Crystal record: BaLuO6Cl (P312)

BaLuO6Cl was modelled from BaLuO6I (P312; itself a constructed crystal) by replacing I by Cl.

Our DFT code relaxed the cell in r2SCAN, with our DFT code's soft PAW datasets, plane waves to 500 eV, Gaussian smearing of 0.02 eV. That geometry also served for the hybrid HSE06 (VASP). A copy was also relaxed with PBEsol (our DFT code).

Computing times, on virtual CPUs of a shared AMD EPYC server
Method | k-points | One run
r2SCAN (our DFT code) | 5×5×5 | 37 s on 1 CPU
PBEsol (our DFT code) | 5×5×5 | 26 s on 1 CPU
r2SCAN+D4 (our DFT code) | 5×5×5 | 23 s on 1 CPU
TASK (VASP) | 5×5×5 | not given
B3LYP (our DFT code) | 3×3×3 | 44 s on 1 CPU
HSE06 (VASP) | 3×3×3 | not given
One run is the wall time to compute the 9-atom cell from scratch, at fixed geometry with those k-points, plus any analysis of its bands, orbitals and charges, which differs between methods.

Property | r2SCAN | HSE06 | PBEsol
Band gap (eV) | 1.66 | 3.01 | 1.15
Formation energy (eV/atom) | −1.383 | n/a | −1.367
Volume per atom (Å³) | 14.77 | n/a | 14.51
Bulk modulus (GPa) | n/a | n/a | 89
Harmonic-mean electron mass (m_e) | 0.614 | n/a | 0.598

In r2SCAN the valence edge is mainly O p. TASK in the program VASP disagrees on the harmonic-mean electron mass, giving 0.959 m_e. The machine-learned potential MACE-MPA-0 disagrees on the volume per atom, giving 16.83 Å³.

At 0 K, r2SCAN finds it unstable, with imaginary vibration at the zone centre (down to 44i cm⁻¹).

The crystal is trigonal (P312). Its primitive cell in JSON:
{"lattice_angstrom": [[-5.3036, 0.0, 0.0], [2.6518, -4.5931, 0.0], [0.0, 0.0, 5.4555]], "species": ["O", "O", "O", "O", "O", "O", "Cl", "Ba", "Lu"], "fractional": [[0.4136, 0.0694, 0.6799], [0.9306, 0.3442, 0.6799], [0.6558, 0.5864, 0.6799], [0.9306, 0.5864, 0.3201], [0.6558, 0.0694, 0.3201], [0.4136, 0.3442, 0.3201], [0.6667, 0.3333, 0.5], [0.0, 0.0, 0.0], [0.3333, 0.6667, 0.5]]}